Relaxed structures: Pnnm Ti2Se(100) on Fm-3m LiCl(100)

1 cell of Ti2Se(100) on 4 of LiCl(100), with [001] along [011]; the film is strained by +4.8% and −0.8% in the plane and −1.3% along its normal. The learned potential PET-MAD placed the film on the substrate, for up to three pairs of terminations. DFT then relaxed up to 6 Å on each side of the interface, with the rest of the substrate held and the rest of the film rigid, and the same atoms of each slab alone.

The interface (32 Cl, 32 Li, 12 Se and 24 Ti atoms), relaxed in r2SCAN+rVV10:
100
Lattice="3.5939 0 0 0 14.3757 0 0 0 44.8" pbc="T T F"
Cl 0.003 3.591 6.97
Cl 0.003 7.185 6.97
Cl 0.003 10.779 6.97
Cl 0.003 14.373 6.97
Li 1.8 1.8 7.146
Li 1.8 5.394 7.146
Li 1.8 8.988 7.146
Li 1.8 12.582 7.146
Li 0.009 0.006 9.511
Li 0.009 3.6 9.511
Li 0.009 7.194 9.511
Li 0.009 10.788 9.511
Cl 1.797 1.794 9.577
Cl 1.797 5.389 9.577
Cl 1.797 8.982 9.577
Cl 1.797 12.576 9.577
Cl 0 0 12.096
Li 1.797 1.797 12.096
Cl 0 3.594 12.096
Li 1.797 5.391 12.096
Cl 0 7.188 12.096
Li 1.797 8.985 12.096
Cl 0 10.782 12.096
Li 1.797 12.579 12.096
Li 0 0 14.637
Cl 1.797 1.797 14.637
Li 0 3.594 14.637
Cl 1.797 5.391 14.637
Li 0 7.188 14.637
Cl 1.797 8.985 14.637
Li 0 10.782 14.637
Cl 1.797 12.579 14.637
Cl 0 0 17.178
Li 1.797 1.797 17.178
Cl 0 3.594 17.178
Li 1.797 5.391 17.178
Cl 0 7.188 17.178
Li 1.797 8.985 17.178
Cl 0 10.782 17.178
Li 1.797 12.579 17.178
Li 0 0 19.72
Cl 1.797 1.797 19.72
Li 0 3.594 19.72
Cl 1.797 5.391 19.72
Li 0 7.188 19.72
Cl 1.797 8.985 19.72
Li 0 10.782 19.72
Cl 1.797 12.579 19.72
Li 1.8 1.853 22.201
Cl 0.003 3.552 22.224
Li 1.798 5.346 22.236
Cl 0.001 7.192 22.221
Li 1.797 12.554 22.225
Li 1.795 9.045 22.304
Cl 3.593 10.865 22.308
Cl 0.003 14.368 22.318
Li 3.582 7.301 24.631
Cl 1.806 5.293 24.721
Cl 1.803 1.788 24.834
Cl 1.791 9.052 24.75
Li 0.006 14.323 24.787
Li 0.009 3.773 25.108
Li 3.581 10.754 25.192
Cl 1.804 12.736 25.17
Se 0.011 6.893 27.139
Ti 1.807 2.037 27.29
Ti 1.808 5.03 27.764
Ti 1.809 12.802 27.902
Se 0.011 0.441 28.236
Ti 1.808 8.341 28.336
Ti 0.012 10.762 28.476
Ti 0.011 3.182 28.898
Ti 0.011 6.18 29.641
Ti 1.808 0.934 30.12
Se 0.011 8.806 30.121
Ti 0.012 12.947 30.103
Ti 1.808 10.748 30.556
Ti 1.809 4.314 30.972
Se 0.012 2.433 31.358
Ti 1.808 7.536 31.493
Se 1.809 13.054 32.018
Se 0.012 5.854 32.229
Ti 0.012 0.357 32.839
Se 1.808 9.627 32.882
Ti 0.01 11.539 33.324
Ti 0.013 3.573 33.668
Ti 0.012 8.085 34.034
Ti 1.809 5.778 34.069
Se 1.81 1.667 34.2
Ti 1.809 13.42 34.685
Ti 1.808 10.366 35.304
Ti 1.808 3.567 35.885
Ti 0.013 1.187 35.982
Se 1.808 7.615 35.989
Ti 0.01 5.725 36.226
Ti 0.013 12.276 36.616
Ti 0.011 9.201 36.946
Se 1.808 14.147 37.253
Se 0.011 3.393 37.582
Se 1.809 10.77 37.923

The strained slab of Pnnm Ti2Se(100) alone (12 Se and 24 Ti atoms), relaxed in r2SCAN+rVV10:
36
Lattice="3.5939 0 0 0 14.3757 0 0 0 24" pbc="T T F"
Se 0.018 6.806 6.488
Ti 1.815 2.114 6.823
Ti 1.815 5.028 7.323
Ti 1.815 12.923 7.597
Se 0.018 0.514 7.773
Ti 1.814 8.226 7.79
Ti 0.017 10.802 7.851
Ti 0.018 3.182 8.448
Ti 0.018 6.226 9.109
Se 0.017 8.846 9.541
Ti 0.017 12.966 9.65
Ti 1.815 0.977 9.681
Ti 1.814 10.763 9.994
Ti 1.815 4.369 10.473
Se 0.018 2.485 10.886
Ti 1.814 7.596 10.966
Se 1.814 13.087 11.542
Se 0.018 5.917 11.714
Ti 0.018 0.402 12.334
Se 1.813 9.671 12.377
Ti 0.016 11.584 12.819
Ti 0.019 3.617 13.163
Ti 0.018 8.13 13.529
Ti 1.815 5.823 13.563
Se 1.815 1.711 13.695
Ti 1.815 13.465 14.18
Ti 1.813 10.411 14.798
Ti 1.814 3.612 15.379
Ti 0.019 1.232 15.476
Se 1.813 7.66 15.484
Ti 0.016 5.77 15.72
Ti 0.018 12.321 16.111
Ti 0.017 9.245 16.441
Se 1.814 14.192 16.747
Se 0.017 3.437 17.076
Se 1.815 10.815 17.418

The interface (32 Cl, 32 Li, 12 Se and 24 Ti atoms), relaxed in r2SCAN+rVV10:
100
Lattice="3.5939 0 0 0 14.3757 0 0 0 44.8" pbc="T T F"
Cl 0.003 3.591 6.712
Cl 0.003 7.185 6.712
Cl 0.003 10.779 6.712
Cl 0.003 14.373 6.712
Li 1.8 1.8 6.888
Li 1.8 5.394 6.888
Li 1.8 8.988 6.888
Li 1.8 12.582 6.888
Li 0.009 0.006 9.253
Cl 1.797 1.794 9.319
Li 0.009 3.6 9.253
Cl 1.797 5.389 9.319
Li 0.009 7.194 9.253
Cl 1.797 8.982 9.319
Li 0.009 10.788 9.253
Cl 1.797 12.576 9.319
Cl 0 0 11.838
Li 1.797 1.797 11.838
Cl 0 3.594 11.838
Li 1.797 5.391 11.838
Cl 0 7.188 11.838
Li 1.797 8.985 11.838
Cl 0 10.782 11.838
Li 1.797 12.579 11.838
Li 0 0 14.379
Cl 1.797 1.797 14.379
Li 0 3.594 14.379
Cl 1.797 5.391 14.379
Li 0 7.188 14.379
Cl 1.797 8.985 14.379
Li 0 10.782 14.379
Cl 1.797 12.579 14.379
Cl 0 0 16.92
Li 1.797 1.797 16.92
Cl 0 3.594 16.92
Li 1.797 5.391 16.92
Cl 0 7.188 16.92
Li 1.797 8.985 16.92
Cl 0 10.782 16.92
Li 1.797 12.579 16.92
Li 0 0 19.462
Cl 1.797 1.797 19.462
Li 0 3.594 19.462
Cl 1.797 5.391 19.462
Li 0 7.188 19.462
Cl 1.797 8.985 19.462
Li 0 10.782 19.462
Cl 1.797 12.579 19.462
Li 1.797 1.946 21.923
Cl 0 3.683 21.941
Li 1.797 8.914 21.905
Cl 0.001 14.275 21.959
Li 1.796 5.483 22.13
Cl 0 7.264 22.083
Cl 0.002 10.697 22.107
Li 1.798 12.507 22.054
Li 3.592 0.318 24.248
Cl 1.797 1.9 24.29
Li 3.593 3.695 24.554
Cl 1.796 5.465 24.633
Li 0.004 10.659 24.691
Cl 1.801 12.299 24.726
Li 3.591 7.108 25.282
Cl 1.8 9.016 25.396
Se 0.004 0.053 26.706
Se 0.004 3.34 27.288
Ti 1.801 12.723 27.393
Ti 1.801 1.463 27.993
Ti 1.802 9.157 28.108
Se 0.005 11.154 28.472
Ti 1.802 4.713 28.564
Ti 0.005 7.107 28.692
Ti 0.005 13.841 29.197
Ti 0.005 2.544 29.855
Se 0.004 5.156 30.343
Ti 0.005 9.28 30.34
Ti 1.802 11.64 30.386
Ti 1.802 7.093 30.783
Ti 1.802 0.643 31.169
Se 0.005 13.152 31.622
Ti 1.802 3.86 31.703
Se 1.802 9.37 32.276
Se 0.005 2.183 32.466
Ti 0.006 11.047 33.023
Se 1.801 5.941 33.094
Ti 0.003 7.844 33.532
Ti 0.007 14.248 33.974
Ti 0.005 4.407 34.248
Ti 1.801 2.064 34.285
Se 1.802 12.358 34.38
Ti 1.802 9.735 34.896
Ti 1.8 6.678 35.514
Ti 0.004 11.733 36.076
Se 1.8 3.921 36.187
Ti 1.798 14.214 36.16
Ti 0.002 1.984 36.348
Ti 0.005 8.578 36.836
Ti 0.003 5.512 37.145
Se 1.8 10.471 37.461
Se 1.802 7.084 38.134

The strained slab of Pnnm Ti2Se(100) alone (12 Se and 24 Ti atoms), relaxed in r2SCAN+rVV10:
36
Lattice="3.5939 0 0 0 14.3757 0 0 0 25.6" pbc="T T F"
Se 0.011 14.239 6.968
Se 0.011 3.234 7.669
Ti 1.808 12.676 7.958
Ti 1.808 1.372 8.336
Ti 1.808 9.198 8.77
Ti 1.808 4.566 8.987
Ti 0.011 7.086 9.025
Se 0.011 11.151 9.027
Ti 0.011 13.848 9.608
Ti 0.011 2.521 10.258
Se 0.011 5.141 10.733
Ti 0.011 9.247 10.841
Ti 1.808 11.648 10.911
Ti 1.808 7.061 11.171
Ti 1.808 0.662 11.607
Ti 1.808 3.866 12.132
Se 0.011 13.18 12.063
Se 1.808 9.381 12.712
Se 0.011 2.194 12.903
Se 1.807 5.952 13.531
Ti 0.012 11.059 13.46
Ti 0.009 7.855 13.969
Ti 0.013 14.26 14.41
Ti 1.808 2.076 14.722
Ti 0.012 4.418 14.685
Se 1.808 12.369 14.816
Ti 1.808 9.746 15.332
Ti 1.806 6.69 15.95
Ti 0.011 11.744 16.513
Se 1.806 3.933 16.623
Ti 1.805 14.225 16.596
Ti 0.008 1.996 16.785
Ti 0.011 8.589 17.273
Ti 0.009 5.524 17.581
Se 1.806 10.482 17.897
Se 1.808 7.095 18.57

The interface (32 Cl, 32 Li, 12 Se and 24 Ti atoms), relaxed in r2SCAN+rVV10:
100
Lattice="3.5939 0 0 0 14.3757 0 0 0 44.8" pbc="T T F"
Cl 0.003 3.591 6.811
Cl 0.003 7.185 6.811
Cl 0.003 10.779 6.811
Cl 0.003 14.373 6.811
Li 1.8 1.8 6.987
Li 1.8 5.394 6.987
Li 1.8 8.988 6.987
Li 1.8 12.582 6.987
Li 0.009 0.006 9.352
Cl 1.797 1.794 9.418
Li 0.009 3.6 9.352
Cl 1.797 5.389 9.418
Li 0.009 7.194 9.352
Cl 1.797 8.982 9.418
Li 0.009 10.788 9.352
Cl 1.797 12.576 9.418
Cl 0 0 11.937
Li 1.797 1.797 11.937
Cl 0 3.594 11.937
Li 1.797 5.391 11.937
Cl 0 7.188 11.937
Li 1.797 8.985 11.937
Cl 0 10.782 11.937
Li 1.797 12.579 11.937
Li 0 0 14.478
Cl 1.797 1.797 14.478
Li 0 3.594 14.478
Cl 1.797 5.391 14.478
Li 0 7.188 14.478
Cl 1.797 8.985 14.478
Li 0 10.782 14.478
Cl 1.797 12.579 14.478
Cl 0 0 17.019
Li 1.797 1.797 17.019
Cl 0 3.594 17.019
Li 1.797 5.391 17.019
Cl 0 7.188 17.019
Li 1.797 8.985 17.019
Cl 0 10.782 17.019
Li 1.797 12.579 17.019
Li 0 0 19.561
Cl 1.797 1.797 19.561
Li 0 3.594 19.561
Cl 1.797 5.391 19.561
Li 0 7.188 19.561
Cl 1.797 8.985 19.561
Li 0 10.782 19.561
Cl 1.797 12.579 19.561
Cl 0 7.201 22.04
Li 1.802 12.604 21.989
Li 1.795 1.847 22.148
Cl 3.591 3.585 22.072
Li 1.794 5.384 22.126
Li 1.798 8.921 22.117
Cl 0.005 10.873 22.18
Cl 0.004 14.309 22.161
Cl 1.803 8.953 24.543
Cl 1.792 1.796 24.58
Cl 1.789 5.429 24.574
Li 3.593 7.138 24.604
Li 3.584 10.609 24.624
Li 0.016 0.113 24.67
Li 3.582 3.643 24.68
Cl 1.857 12.811 25.35
Se 0.072 10.42 27.23
Se 1.885 3.512 27.511
Se 0.077 7.114 27.819
Ti 1.87 12.138 27.942
Ti 1.872 8.97 28.531
Ti 1.877 1.144 28.843
Ti 1.877 5.697 29.089
Se 0.076 13.605 29.139
Ti 0.085 3.3 29.209
Ti 0.075 10.949 29.766
Ti 0.077 7.855 30.415
Se 0.079 5.218 30.874
Ti 0.079 1.093 31.011
Ti 1.874 13.093 31.032
Ti 1.877 3.288 31.424
Ti 1.875 9.73 31.753
Ti 1.876 6.506 32.249
Se 0.077 11.572 32.233
Se 1.875 1.003 32.883
Se 0.079 8.181 33.051
Ti 0.077 13.689 33.627
Se 1.874 4.437 33.694
Ti 0.075 2.53 34.126
Ti 0.079 10.49 34.588
Ti 0.079 5.955 34.88
Ti 1.876 8.292 34.889
Se 1.872 12.389 35.02
Ti 1.871 0.637 35.456
Ti 1.875 3.704 36.118
Ti 0.074 13.045 36.735
Se 1.876 6.407 36.826
Ti 1.873 10.517 36.772
Ti 0.077 8.38 36.945
Ti 0.075 1.845 37.22
Ti 0.081 4.758 37.73
Se 1.871 0.055 38.035

The strained slab of Pnnm Ti2Se(100) alone (12 Se and 24 Ti atoms), relaxed in r2SCAN+rVV10:
36
Lattice="3.5939 0 0 0 14.3757 0 0 0 24" pbc="T T F"
Se 0.082 10.566 6.531
Se 1.879 3.495 6.845
Se 0.083 7.197 7.211
Ti 1.879 12.14 7.506
Ti 1.879 9.033 7.893
Ti 1.879 1.198 8.254
Ti 1.879 5.739 8.428
Ti 0.082 3.352 8.559
Se 0.082 13.663 8.589
Ti 0.082 10.96 9.164
Ti 0.083 7.9 9.796
Se 0.083 5.266 10.235
Ti 0.083 1.165 10.418
Ti 1.879 13.161 10.474
Ti 1.879 3.347 10.797
Ti 1.88 9.761 11.157
Ti 1.88 6.547 11.625
Se 0.082 11.612 11.624
Se 1.88 1.044 12.272
Se 0.084 8.223 12.44
Ti 0.081 13.73 13.017
Se 1.878 4.479 13.084
Ti 0.079 2.571 13.515
Ti 0.083 10.531 13.977
Ti 0.083 5.997 14.269
Ti 1.88 8.333 14.278
Se 1.876 12.43 14.41
Ti 1.876 0.679 14.845
Ti 1.879 3.745 15.508
Ti 0.078 13.086 16.124
Se 1.88 6.448 16.215
Ti 1.877 10.559 16.161
Ti 0.081 8.421 16.334
Ti 0.079 1.886 16.609
Ti 0.085 4.799 17.119
Se 1.876 0.097 17.424
